Relaxed structures from a DFT study of a neutral S atom on P's site in H-covered InP(001)-2×2

They can include metastable forms and reference structures, such as a clean host or a free molecule. Learned potentials proposed many of the starting structures, and made any amorphous part.

A slab (H16In56P63S, net moment 1 μB), relaxed in r2SCAN+rVV10 with the first 28 atoms held:
136
Lattice="11.7716 0 0 0 11.7716 0 0 0 35" pbc="T T F"
H 0.703 0.703 6
H 6.588 0.703 6
H 2.24 2.24 6
H 8.126 2.24 6
H 5.183 5.183 6
H 11.069 5.183 6
H 0.703 6.588 6
H 6.588 6.588 6
H 2.24 8.126 6
H 8.126 8.126 6
H 5.183 11.069 6
H 11.069 11.069 6
P 1.472 1.472 6.929
P 7.357 1.472 6.929
P 4.414 4.414 6.929
P 10.3 4.414 6.929
P 1.472 7.357 6.929
P 7.357 7.357 6.929
P 4.414 10.3 6.929
P 10.3 10.3 6.929
In 2.943 0 8.4
In 8.829 0 8.4
In 0 2.943 8.4
In 5.886 2.943 8.4
In 2.943 5.886 8.4
In 8.829 5.886 8.4
In 0 8.829 8.4
In 5.886 8.829 8.4
P 4.409 1.507 9.873
P 10.289 1.512 9.872
P 1.506 4.409 9.872
P 7.397 4.403 9.872
P 4.403 7.398 9.872
P 10.294 7.392 9.873
P 1.511 10.289 9.872
P 7.391 10.295 9.872
In 0.032 0.032 11.303
In 5.918 0.032 11.32
In 0.032 5.918 11.32
In 5.918 5.918 11.303
In 3.01 3.011 11.373
In 8.895 3.01 11.389
In 3.009 8.896 11.389
In 8.894 8.895 11.373
P 1.508 1.509 12.782
P 7.395 1.508 12.808
P 4.476 4.477 12.828
P 1.507 7.395 12.808
P 7.392 7.394 12.784
P 10.361 10.362 12.826
P 10.362 4.475 12.852
P 4.475 10.362 12.852
In 8.876 0.047 14.29
In 2.972 0.067 14.288
In 0.064 2.971 14.289
In 5.933 2.989 14.288
In 2.989 5.936 14.29
In 8.858 5.949 14.288
In 0.045 8.875 14.289
In 5.947 8.857 14.29
P 4.442 1.539 15.761
P 10.362 1.503 15.763
P 1.538 4.442 15.759
P 7.395 4.471 15.759
P 4.468 7.398 15.766
P 10.326 7.423 15.761
P 7.422 10.327 15.759
P 1.503 10.363 15.757
In 5.931 0.044 17.183
In 8.881 2.991 17.198
In 0.045 5.929 17.183
In 2.984 8.888 17.201
In 0.047 0.042 17.273
In 2.995 2.997 17.278
In 5.931 5.93 17.259
In 8.875 8.877 17.278
P 7.405 1.511 18.644
P 1.506 7.408 18.645
P 10.355 4.461 18.651
P 4.458 10.361 18.652
P 1.521 1.518 18.757
P 4.468 4.469 18.76
P 7.398 7.398 18.753
P 10.348 10.345 18.763
In 3.039 0.033 20.189
In 8.838 0.079 20.177
In 0.019 3.026 20.178
In 5.975 2.95 20.168
In 8.913 5.894 20.169
In 2.961 5.99 20.164
In 0.065 8.825 20.188
In 5.879 8.902 20.165
P 10.281 1.586 21.642
P 7.479 4.387 21.643
P 1.478 4.533 21.629
P 1.593 10.273 21.624
P 7.333 10.389 21.629
P 4.531 1.488 21.668
P 10.378 7.335 21.668
P 4.386 7.48 21.662
In 0.058 0.036 22.911
In 5.939 5.926 22.921
In 3.02 3.054 22.985
In 8.813 8.847 22.985
In 5.943 0.028 23.25
In 0.066 5.922 23.249
In 8.879 2.988 23.287
In 2.968 8.898 23.303
P 1.531 1.523 24.3
P 10.344 10.335 24.301
P 4.49 4.539 24.421
P 7.328 7.376 24.42
P 7.43 1.465 24.81
P 10.401 4.436 24.81
P 1.482 7.401 24.812
P 4.465 10.384 24.813
In 2.935 0.309 26.025
In 0.151 2.724 26.043
In 5.728 2.99 25.994
In 8.876 6.139 25.993
In 11.557 8.93 26.026
In 9.142 11.715 26.044
In 3.212 5.958 26.126
In 5.908 8.654 26.126
P 2.303 3.718 27.217
P 8.148 9.563 27.217
P 0.779 11.087 27.195
S 7.209 4.657 27.386
P 10.991 0.875 27.565
P 3.868 2.159 27.556
P 9.706 7.998 27.556
H 8.121 3.746 27.775
P 4.412 7.455 27.758
H 1.114 10.753 28.529
H 1.962 4 28.561
H 7.865 9.904 28.561

A slab (H16In56P63S, net moment 1 μB), relaxed in r2SCAN+rVV10 with the first 28 atoms held:
136
Lattice="11.7716 0 0 0 11.7716 0 0 0 35" pbc="T T F"
H 0.703 0.703 6
H 6.588 0.703 6
H 2.24 2.24 6
H 8.126 2.24 6
H 5.183 5.183 6
H 11.069 5.183 6
H 0.703 6.588 6
H 6.588 6.588 6
H 2.24 8.126 6
H 8.126 8.126 6
H 5.183 11.069 6
H 11.069 11.069 6
P 1.472 1.472 6.929
P 7.357 1.472 6.929
P 4.414 4.414 6.929
P 10.3 4.414 6.929
P 1.472 7.357 6.929
P 7.357 7.357 6.929
P 4.414 10.3 6.929
P 10.3 10.3 6.929
In 2.943 0 8.4
In 8.829 0 8.4
In 0 2.943 8.4
In 5.886 2.943 8.4
In 2.943 5.886 8.4
In 8.829 5.886 8.4
In 0 8.829 8.4
In 5.886 8.829 8.4
P 4.409 1.506 9.872
P 10.288 1.512 9.872
P 1.506 4.409 9.872
P 7.398 4.403 9.872
P 4.403 7.398 9.873
P 10.295 7.392 9.872
P 1.512 10.289 9.872
P 7.391 10.295 9.872
In 0.032 0.032 11.302
In 5.918 0.032 11.321
In 0.032 5.918 11.321
In 5.918 5.918 11.302
In 3.01 3.01 11.371
In 8.895 3.01 11.39
In 3.009 8.896 11.389
In 8.895 8.895 11.371
P 1.508 1.509 12.781
P 7.394 1.508 12.809
P 4.476 4.476 12.826
P 1.508 7.395 12.809
P 7.394 7.394 12.782
P 10.361 10.361 12.825
P 10.362 4.476 12.853
P 4.475 10.362 12.853
In 8.876 0.046 14.289
In 2.972 0.067 14.289
In 0.065 2.97 14.289
In 5.932 2.989 14.289
In 2.99 5.934 14.289
In 8.858 5.951 14.289
In 0.044 8.875 14.289
In 5.949 8.856 14.288
P 4.441 1.539 15.763
P 10.362 1.503 15.761
P 1.539 4.441 15.759
P 7.392 4.474 15.758
P 4.473 7.392 15.762
P 10.326 7.424 15.763
P 7.424 10.326 15.759
P 1.502 10.363 15.758
In 5.932 0.043 17.182
In 8.88 2.992 17.192
In 0.046 5.929 17.182
In 2.989 8.883 17.191
In 0.046 0.044 17.273
In 2.993 2.996 17.282
In 5.932 5.929 17.267
In 8.876 8.879 17.282
P 7.406 1.514 18.638
P 10.352 4.461 18.646
P 1.515 7.406 18.638
P 4.461 10.351 18.646
P 1.517 1.519 18.761
P 4.467 4.466 18.767
P 7.4 7.399 18.76
P 10.347 10.35 18.768
In 3.037 0.02 20.176
In 8.837 0.092 20.18
In 5.977 2.945 20.171
In 0.006 3.026 20.18
In 8.919 5.892 20.172
In 2.958 5.988 20.17
In 0.077 8.826 20.175
In 5.881 8.906 20.171
P 7.481 4.385 21.64
P 1.462 4.537 21.629
P 1.589 10.277 21.625
P 7.33 10.405 21.629
P 4.533 1.463 21.655
P 10.271 1.595 21.658
P 10.404 7.334 21.655
P 4.39 7.477 21.667
In 0.054 0.04 22.918
In 3.006 3.027 22.943
In 5.944 5.921 22.93
In 8.841 8.862 22.943
In 5.945 0.036 23.27
In 8.866 3.001 23.311
In 0.058 5.921 23.27
In 2.969 8.898 23.292
P 1.527 1.526 24.305
P 10.341 10.34 24.306
P 4.503 4.46 24.369
P 7.406 7.364 24.368
P 7.403 1.488 24.838
P 10.378 4.463 24.838
P 1.49 7.418 24.831
P 4.449 10.377 24.832
In 2.915 0.316 26.044
In 0.125 2.736 26.034
In 3.192 5.874 26.013
In 5.993 8.674 26.013
In 11.55 8.951 26.045
In 9.131 11.742 26.034
In 5.717 3.017 26.095
In 8.849 6.15 26.095
P 2.281 3.721 27.225
P 8.145 9.585 27.225
P 0.765 11.101 27.204
P 6.896 4.971 27.26
S 4.784 7.083 27.492
P 10.977 0.89 27.564
P 3.823 2.149 27.593
P 9.717 8.043 27.593
H 1.098 10.769 28.539
H 1.943 4.058 28.557
H 7.175 4.692 28.62
H 7.808 9.923 28.557

A slab (H16In56P63S), relaxed in r2SCAN+rVV10 with the first 28 atoms held:
136
Lattice="11.7716 0 0 0 11.7716 0 0 0 35" pbc="T T F"
H 0.703 0.703 6
H 6.588 0.703 6
H 2.24 2.24 6
H 8.126 2.24 6
H 5.183 5.183 6
H 11.069 5.183 6
H 0.703 6.588 6
H 6.588 6.588 6
H 2.24 8.126 6
H 8.126 8.126 6
H 5.183 11.069 6
H 11.069 11.069 6
P 1.472 1.472 6.929
P 7.357 1.472 6.929
P 4.414 4.414 6.929
P 10.3 4.414 6.929
P 1.472 7.357 6.929
P 7.357 7.357 6.929
P 4.414 10.3 6.929
P 10.3 10.3 6.929
In 2.943 0 8.4
In 8.829 0 8.4
In 0 2.943 8.4
In 5.886 2.943 8.4
In 2.943 5.886 8.4
In 8.829 5.886 8.4
In 0 8.829 8.4
In 5.886 8.829 8.4
P 4.408 1.507 9.873
P 10.289 1.511 9.872
P 1.507 4.409 9.872
P 7.397 4.403 9.872
P 4.403 7.397 9.873
P 10.294 7.392 9.873
P 1.511 10.289 9.872
P 7.392 10.294 9.872
In 0.032 0.032 11.305
In 5.918 0.032 11.319
In 0.032 5.918 11.319
In 5.917 5.917 11.305
In 3.01 3.011 11.374
In 8.895 3.01 11.387
In 3.009 8.896 11.387
In 8.895 8.896 11.374
P 1.508 1.509 12.784
P 7.395 1.508 12.806
P 4.475 4.476 12.832
P 10.361 4.476 12.849
P 1.508 7.395 12.806
P 7.393 7.394 12.784
P 4.475 10.362 12.849
P 10.361 10.362 12.831
In 8.874 0.049 14.292
In 2.973 0.064 14.288
In 0.062 2.972 14.288
In 5.935 2.986 14.291
In 2.987 5.937 14.291
In 8.86 5.95 14.288
In 0.047 8.873 14.292
In 5.948 8.859 14.288
P 4.443 1.534 15.764
P 10.361 1.506 15.765
P 1.533 4.445 15.76
P 7.395 4.473 15.76
P 4.472 7.395 15.764
P 10.326 7.423 15.765
P 7.422 10.327 15.761
P 1.505 10.362 15.761
In 5.931 0.039 17.19
In 8.882 2.995 17.199
In 0.04 5.929 17.19
In 2.992 8.885 17.198
In 0.046 0.043 17.275
In 2.989 2.993 17.273
In 5.934 5.931 17.265
In 8.877 8.881 17.283
P 7.406 1.514 18.647
P 1.512 7.408 18.646
P 10.349 4.463 18.668
P 4.463 10.349 18.667
P 1.52 1.52 18.763
P 4.462 4.464 18.757
P 7.4 7.401 18.763
P 10.348 10.349 18.77
In 3.031 0.021 20.187
In 8.843 0.092 20.185
In 5.965 2.946 20.162
In 0.01 3.019 20.189
In 8.913 5.904 20.188
In 2.956 5.979 20.161
In 0.079 8.833 20.186
In 5.893 8.903 20.188
P 1.588 10.281 21.647
P 7.333 10.416 21.647
P 4.556 1.45 21.678
P 10.275 1.593 21.673
P 7.467 4.372 21.652
P 1.455 4.553 21.652
P 10.416 7.333 21.673
P 4.364 7.475 21.678
In 0.051 0.039 22.945
In 2.942 2.953 22.887
In 5.98 5.974 22.885
In 8.87 8.888 22.946
In 5.953 0.018 23.327
In 8.874 3.003 23.324
In 0.046 5.922 23.323
In 2.969 8.909 23.327
S 4.463 4.461 24.336
P 1.516 1.525 24.362
P 7.401 7.404 24.362
P 10.349 10.347 24.361
P 7.407 1.518 24.871
P 10.343 4.465 24.884
P 1.511 7.41 24.87
P 4.458 10.352 24.887
In 2.917 0.283 26.083
In 0.084 2.741 26.082
In 5.727 3.02 26.135
In 3.193 5.907 26.121
In 8.829 6.188 26.085
In 5.998 8.648 26.081
In 11.565 8.943 26.106
In 9.127 11.755 26.097
P 2.27 3.716 27.199
P 6.639 5.221 27.201
P 8.15 9.597 27.256
P 0.763 11.107 27.257
P 10.971 0.902 27.621
P 3.829 2.156 27.579
P 5.077 6.78 27.576
P 9.711 8.029 27.623
H 1.976 4.12 28.524
H 6.935 4.826 28.529
H 7.802 9.931 28.587
H 1.112 10.78 28.59

A slab (H16In56P63S, net moment 1 μB), relaxed in r2SCAN+rVV10 with the first 28 atoms held:
136
Lattice="11.7716 0 0 0 11.7716 0 0 0 35" pbc="T T F"
H 0.703 0.703 6
H 6.588 0.703 6
H 2.24 2.24 6
H 8.126 2.24 6
H 5.183 5.183 6
H 11.069 5.183 6
H 0.703 6.588 6
H 6.588 6.588 6
H 2.24 8.126 6
H 8.126 8.126 6
H 5.183 11.069 6
H 11.069 11.069 6
P 1.472 1.472 6.929
P 7.357 1.472 6.929
P 4.414 4.414 6.929
P 10.3 4.414 6.929
P 1.472 7.357 6.929
P 7.357 7.357 6.929
P 4.414 10.3 6.929
P 10.3 10.3 6.929
In 2.943 0 8.4
In 8.829 0 8.4
In 0 2.943 8.4
In 5.886 2.943 8.4
In 2.943 5.886 8.4
In 8.829 5.886 8.4
In 0 8.829 8.4
In 5.886 8.829 8.4
P 4.409 1.506 9.873
P 10.289 1.512 9.872
P 1.506 4.409 9.872
P 7.398 4.403 9.872
P 4.403 7.398 9.873
P 10.295 7.391 9.873
P 1.512 10.289 9.872
P 7.391 10.295 9.872
In 0.032 0.032 11.303
In 5.918 0.032 11.322
In 0.032 5.917 11.322
In 5.918 5.918 11.303
In 3.009 3.009 11.371
In 8.896 3.01 11.388
In 3.01 8.895 11.389
In 8.895 8.895 11.371
P 1.508 1.508 12.783
P 7.394 1.509 12.807
P 4.475 4.476 12.826
P 1.509 7.394 12.808
P 7.394 7.394 12.783
P 10.361 10.361 12.826
P 10.361 4.475 12.853
P 4.475 10.361 12.854
In 8.875 0.047 14.288
In 2.971 0.065 14.29
In 0.065 2.97 14.29
In 5.932 2.989 14.288
In 2.99 5.933 14.289
In 8.858 5.952 14.29
In 0.046 8.874 14.289
In 5.95 8.856 14.29
P 4.442 1.539 15.762
P 10.361 1.503 15.762
P 1.538 4.442 15.76
P 7.388 4.476 15.759
P 4.475 7.39 15.763
P 10.328 7.423 15.763
P 7.425 10.326 15.759
P 1.504 10.36 15.76
In 5.929 0.041 17.18
In 8.879 2.996 17.188
In 0.046 5.929 17.185
In 2.991 8.879 17.193
In 0.044 0.041 17.273
In 2.993 2.995 17.28
In 5.93 5.929 17.275
In 8.879 8.88 17.281
P 7.403 1.517 18.635
P 10.348 4.463 18.649
P 1.517 7.403 18.644
P 4.464 10.349 18.649
P 1.517 1.517 18.759
P 4.459 4.467 18.774
P 7.403 7.403 18.762
P 10.353 10.344 18.774
In 3.03 0.01 20.174
In 8.838 0.095 20.167
In 5.971 2.941 20.167
In 0.006 3.026 20.174
In 8.924 5.903 20.177
In 2.95 5.985 20.187
In 0.088 8.823 20.187
In 5.886 8.907 20.177
P 7.468 4.392 21.633
P 1.438 4.537 21.643
P 1.599 10.27 21.645
P 7.343 10.415 21.635
P 4.522 1.462 21.655
P 10.286 1.575 21.656
P 10.42 7.327 21.672
P 4.389 7.482 21.671
In 0.062 0.028 22.941
In 2.973 3.007 22.939
In 5.939 5.928 22.937
In 8.871 8.881 22.94
In 5.903 0.005 23.259
In 8.905 3.033 23.259
In 0.059 5.918 23.32
In 2.98 8.889 23.32
P 1.52 1.516 24.335
P 4.455 4.469 24.334
P 7.406 7.402 24.335
P 10.35 10.343 24.34
S 7.402 1.52 24.852
P 10.338 4.445 24.883
P 1.519 7.404 24.876
P 4.475 10.36 24.883
In 2.926 0.311 26.07
In 0.115 2.722 26.071
In 5.629 3.103 26.116
In 3.242 5.876 26.067
In 8.802 6.18 26.068
In 6.012 8.625 26.069
In 11.567 8.932 26.067
In 9.178 11.707 26.129
P 2.246 3.726 27.238
P 0.796 11.079 27.24
P 6.638 5.248 27.252
P 8.174 9.554 27.257
P 11.028 0.881 27.635
P 3.788 2.154 27.629
P 5.074 6.807 27.606
P 9.739 7.995 27.608
H 1.902 4.073 28.566
H 6.968 4.909 28.586
H 7.84 9.887 28.591
H 1.143 10.73 28.567

A slab (H16In56P63S, net moment 1 μB), relaxed in r2SCAN+rVV10 with the first 28 atoms held:
136
Lattice="11.7716 0 0 0 11.7716 0 0 0 35" pbc="T T F"
H 0.703 0.703 6
H 6.588 0.703 6
H 2.24 2.24 6
H 8.126 2.24 6
H 5.183 5.183 6
H 11.069 5.183 6
H 0.703 6.588 6
H 6.588 6.588 6
H 2.24 8.126 6
H 8.126 8.126 6
H 5.183 11.069 6
H 11.069 11.069 6
P 1.472 1.472 6.929
P 7.357 1.472 6.929
P 4.414 4.414 6.929
P 10.3 4.414 6.929
P 1.472 7.357 6.929
P 7.357 7.357 6.929
P 4.414 10.3 6.929
P 10.3 10.3 6.929
In 2.943 0 8.4
In 8.829 0 8.4
In 0 2.943 8.4
In 5.886 2.943 8.4
In 2.943 5.886 8.4
In 8.829 5.886 8.4
In 0 8.829 8.4
In 5.886 8.829 8.4
P 4.409 1.506 9.873
P 10.289 1.512 9.872
P 1.506 4.409 9.873
P 7.398 4.403 9.872
P 4.403 7.398 9.873
P 10.295 7.391 9.872
P 1.512 10.289 9.872
P 7.392 10.295 9.872
In 0.033 0.032 11.302
In 5.918 0.032 11.321
In 0.032 5.918 11.322
In 5.918 5.917 11.303
In 3.01 3.01 11.372
In 8.896 3.01 11.389
In 3.01 8.896 11.389
In 8.895 8.895 11.371
P 1.508 1.509 12.782
P 7.396 1.507 12.808
P 4.477 4.475 12.828
P 1.508 7.395 12.808
P 7.393 7.394 12.782
P 10.362 10.361 12.825
P 10.361 4.476 12.853
P 4.475 10.362 12.853
In 8.878 0.046 14.288
In 2.971 0.067 14.289
In 0.065 2.971 14.289
In 5.935 2.987 14.289
In 2.99 5.934 14.288
In 8.856 5.952 14.289
In 0.045 8.875 14.29
In 5.949 8.856 14.289
P 4.444 1.538 15.762
P 10.363 1.502 15.762
P 1.537 4.444 15.758
P 7.39 4.475 15.76
P 4.472 7.392 15.762
P 10.326 7.424 15.763
P 7.426 10.325 15.758
P 1.504 10.363 15.759
In 5.932 0.037 17.181
In 8.885 2.996 17.19
In 0.044 5.931 17.186
In 2.989 8.883 17.195
In 0.049 0.045 17.275
In 2.997 3.002 17.276
In 5.925 5.926 17.269
In 8.876 8.877 17.283
P 7.396 1.525 18.631
P 1.514 7.406 18.642
P 10.357 4.457 18.652
P 4.47 10.341 18.65
P 1.53 1.52 18.755
P 4.45 4.477 18.775
P 7.4 7.393 18.757
P 10.35 10.347 18.767
In 3.051 0.023 20.171
In 8.834 0.101 20.155
In 0.039 3.038 20.179
In 5.964 2.95 20.164
In 8.912 5.885 20.172
In 2.94 5.995 20.198
In 0.082 8.828 20.183
In 5.873 8.877 20.18
P 10.299 1.582 21.624
P 7.445 4.399 21.642
P 10.41 7.318 21.649
P 1.61 10.279 21.619
P 7.335 10.404 21.602
P 4.52 1.484 21.664
P 1.458 4.541 21.674
P 4.383 7.466 21.699
In 0.087 0.05 22.907
In 8.85 8.862 22.907
In 3.018 3.047 23.004
In 5.901 5.89 22.999
In 8.915 3.028 23.22
In 5.91 11.766 23.222
In 0.035 5.927 23.318
In 2.969 8.913 23.318
P 1.481 1.571 24.325
P 7.345 7.449 24.325
P 10.403 10.291 24.252
P 4.545 4.383 24.477
S 7.492 1.433 24.721
P 10.261 4.491 24.87
P 1.512 7.41 24.858
P 4.429 10.44 24.871
In 0.046 2.777 26.042
In 5.944 8.694 26.049
In 9.193 11.684 25.956
In 2.873 0.396 26.087
In 3.236 5.882 26.065
In 8.7 6.221 26.078
In 11.561 8.93 26.051
In 5.678 3.054 26.421
P 8.138 9.624 27.181
P 0.729 11.113 27.197
P 2.121 3.803 27.253
P 6.55 5.389 27.357
P 10.925 0.898 27.545
P 4.976 6.95 27.626
P 9.689 8.061 27.568
P 3.593 2.212 27.744
H 7.849 10.035 28.504
H 1.044 10.799 28.541
H 1.712 4.197 28.55
H 6.956 5.196 28.7

A slab (H16In56P63S), relaxed in r2SCAN+rVV10 with the first 28 atoms held:
136
Lattice="11.7716 0 0 0 11.7716 0 0 0 35" pbc="T T F"
H 0.703 0.703 6
H 6.588 0.703 6
H 2.24 2.24 6
H 8.126 2.24 6
H 5.183 5.183 6
H 11.069 5.183 6
H 0.703 6.588 6
H 6.588 6.588 6
H 2.24 8.126 6
H 8.126 8.126 6
H 5.183 11.069 6
H 11.069 11.069 6
P 1.472 1.472 6.929
P 7.357 1.472 6.929
P 4.414 4.414 6.929
P 10.3 4.414 6.929
P 1.472 7.357 6.929
P 7.357 7.357 6.929
P 4.414 10.3 6.929
P 10.3 10.3 6.929
In 2.943 0 8.4
In 8.829 0 8.4
In 0 2.943 8.4
In 5.886 2.943 8.4
In 2.943 5.886 8.4
In 8.829 5.886 8.4
In 0 8.829 8.4
In 5.886 8.829 8.4
P 4.409 1.506 9.872
P 10.29 1.511 9.873
P 1.506 4.409 9.872
P 7.396 4.404 9.873
P 4.403 7.398 9.873
P 10.294 7.392 9.873
P 1.511 10.289 9.872
P 7.392 10.294 9.872
In 0.032 0.031 11.306
In 5.918 0.032 11.319
In 0.033 5.918 11.319
In 5.917 5.918 11.305
In 3.008 3.009 11.373
In 8.895 3.01 11.386
In 3.009 8.896 11.388
In 8.896 8.896 11.373
P 1.509 1.508 12.787
P 7.395 1.508 12.805
P 4.473 4.476 12.829
P 10.362 4.474 12.85
P 1.508 7.395 12.807
P 7.393 7.396 12.786
P 10.362 10.36 12.831
P 4.475 10.362 12.851
In 8.875 0.049 14.29
In 2.974 0.063 14.293
In 0.063 2.971 14.291
In 5.931 2.985 14.285
In 2.985 5.935 14.291
In 8.862 5.952 14.285
In 0.048 8.873 14.293
In 5.949 8.861 14.291
P 4.444 1.538 15.766
P 10.364 1.501 15.767
P 1.533 4.443 15.765
P 7.392 4.473 15.753
P 4.474 7.392 15.763
P 10.327 7.422 15.767
P 7.423 10.332 15.765
P 1.506 10.359 15.764
In 5.931 0.046 17.194
In 8.878 2.994 17.185
In 0.042 5.93 17.194
In 2.993 8.879 17.2
In 0.049 0.04 17.283
In 2.987 2.991 17.282
In 5.934 5.927 17.261
In 8.88 8.885 17.282
P 7.42 1.52 18.658
P 10.345 4.447 18.665
P 1.517 7.401 18.651
P 4.465 10.349 18.658
P 1.524 1.514 18.77
P 4.463 4.475 18.769
P 7.391 7.404 18.762
P 10.352 10.342 18.777
In 5.915 2.902 20.146
In 8.961 5.955 20.146
In 3.037 0.01 20.196
In 8.846 0.079 20.195
In 0.018 3.018 20.195
In 2.946 5.976 20.191
In 0.087 8.826 20.195
In 5.893 8.918 20.191
S 7.481 4.385 21.636
P 4.551 1.432 21.695
P 10.277 1.59 21.667
P 1.455 4.526 21.655
P 10.434 7.315 21.695
P 4.393 7.473 21.663
P 1.599 10.267 21.655
P 7.34 10.411 21.656
In 2.981 2.983 22.947
In 8.884 8.886 22.947
In 0.062 0.033 22.955
In 5.907 5.959 22.994
In 5.96 0.007 23.345
In 0.087 5.906 23.345
In 2.981 8.886 23.337
In 8.92 2.946 23.389
P 4.499 4.414 24.344
P 7.452 7.368 24.343
P 1.531 1.504 24.356
P 10.363 10.335 24.357
P 7.411 1.489 24.904
P 10.376 4.455 24.904
P 1.542 7.386 24.895
P 4.48 10.324 24.895
In 2.942 0.278 26.087
In 0.137 2.72 26.107
In 5.71 3.031 26.112
In 3.269 5.841 26.075
In 8.835 6.157 26.111
In 6.025 8.597 26.075
In 11.589 8.924 26.087
In 9.146 11.729 26.108
P 2.303 3.69 27.242
P 8.176 9.563 27.242
P 0.79 11.077 27.25
P 6.672 5.195 27.254
P 10.999 0.867 27.62
P 3.857 2.119 27.614
P 5.108 6.758 27.6
P 9.747 8.009 27.614
H 1.98 4.052 28.572
H 7.007 4.859 28.588
H 7.815 9.886 28.572
H 1.132 10.735 28.58

A slab (H16In56P63S), relaxed in r2SCAN+rVV10 with the first 28 atoms held:
136
Lattice="11.7716 0 0 0 11.7716 0 0 0 35" pbc="T T F"
H 0.703 0.703 6
H 6.588 0.703 6
H 2.24 2.24 6
H 8.126 2.24 6
H 5.183 5.183 6
H 11.069 5.183 6
H 0.703 6.588 6
H 6.588 6.588 6
H 2.24 8.126 6
H 8.126 8.126 6
H 5.183 11.069 6
H 11.069 11.069 6
P 1.472 1.472 6.929
P 7.357 1.472 6.929
P 4.414 4.414 6.929
P 10.3 4.414 6.929
P 1.472 7.357 6.929
P 7.357 7.357 6.929
P 4.414 10.3 6.929
P 10.3 10.3 6.929
In 2.943 0 8.4
In 8.829 0 8.4
In 0 2.943 8.4
In 5.886 2.943 8.4
In 2.943 5.886 8.4
In 8.829 5.886 8.4
In 0 8.829 8.4
In 5.886 8.829 8.4
P 4.409 1.506 9.872
P 10.29 1.511 9.873
P 1.506 4.409 9.872
P 7.398 4.403 9.873
P 4.404 7.396 9.873
P 10.294 7.392 9.873
P 1.511 10.29 9.873
P 7.392 10.294 9.872
In 0.032 0.032 11.306
In 5.919 0.032 11.319
In 0.032 5.917 11.319
In 5.919 5.917 11.305
In 3.009 3.009 11.373
In 8.896 3.009 11.388
In 3.01 8.895 11.386
In 8.896 8.896 11.373
P 1.508 1.509 12.787
P 7.395 1.508 12.807
P 4.476 4.473 12.829
P 1.508 7.395 12.805
P 7.396 7.393 12.786
P 4.474 10.362 12.849
P 10.36 10.362 12.831
P 10.362 4.475 12.851
In 8.874 0.05 14.293
In 2.973 0.064 14.29
In 0.062 2.972 14.293
In 5.933 2.984 14.291
In 2.986 5.933 14.285
In 8.863 5.95 14.291
In 0.048 8.874 14.29
In 5.951 8.861 14.285
P 4.443 1.533 15.768
P 10.359 1.506 15.768
P 1.539 4.443 15.763
P 7.392 4.473 15.759
P 4.473 7.392 15.757
P 10.332 7.422 15.768
P 7.422 10.327 15.764
P 1.501 10.365 15.763
In 5.932 0.04 17.194
In 8.877 2.995 17.2
In 0.049 5.928 17.194
In 2.992 8.88 17.185
In 0.043 0.046 17.283
In 2.988 2.989 17.281
In 5.93 5.931 17.26
In 8.883 8.883 17.281
P 7.401 1.517 18.651
P 10.349 4.465 18.658
P 1.52 7.42 18.658
P 4.446 10.346 18.665
P 1.514 1.523 18.77
P 4.475 4.462 18.768
P 7.405 7.391 18.761
P 10.343 10.352 18.777
In 2.915 5.928 20.146
In 5.942 8.948 20.146
In 3.029 0.029 20.196
In 8.837 0.098 20.195
In 5.965 2.935 20.191
In 0 3.027 20.195
In 8.929 5.904 20.191
In 0.068 8.834 20.196
P 7.472 4.394 21.637
P 1.59 10.276 21.643
P 4.528 1.454 21.682
P 10.267 1.599 21.678
P 1.433 4.551 21.67
P 10.412 7.338 21.682
S 4.386 7.481 21.66
P 7.316 10.433 21.67
In 2.967 2.997 22.946
In 8.87 8.9 22.946
In 0.049 0.045 22.953
In 5.979 5.887 23.001
In 5.934 0.057 23.346
In 8.858 3.008 23.334
In 0.036 5.931 23.346
In 2.915 8.951 23.395
P 4.412 4.498 24.346
P 7.368 7.454 24.345
P 1.503 1.532 24.354
P 10.335 10.363 24.355
P 7.387 1.543 24.893
P 10.322 4.479 24.894
P 1.491 7.407 24.907
P 4.458 10.375 24.907
In 9.11 0.003 26.087
In 2.904 0.324 26.103
In 0.091 2.756 26.087
In 5.66 3.085 26.075
In 3.217 5.893 26.115
In 8.781 6.207 26.075
In 5.973 8.649 26.114
In 11.543 8.962 26.105
P 2.244 3.733 27.248
P 6.632 5.234 27.24
P 8.132 9.622 27.248
P 0.744 11.122 27.253
P 10.952 0.914 27.613
P 3.819 2.181 27.606
P 5.072 6.793 27.625
P 9.684 8.047 27.606
H 1.905 4.071 28.58
H 6.981 4.884 28.566
H 7.794 9.962 28.58
H 1.08 10.786 28.587
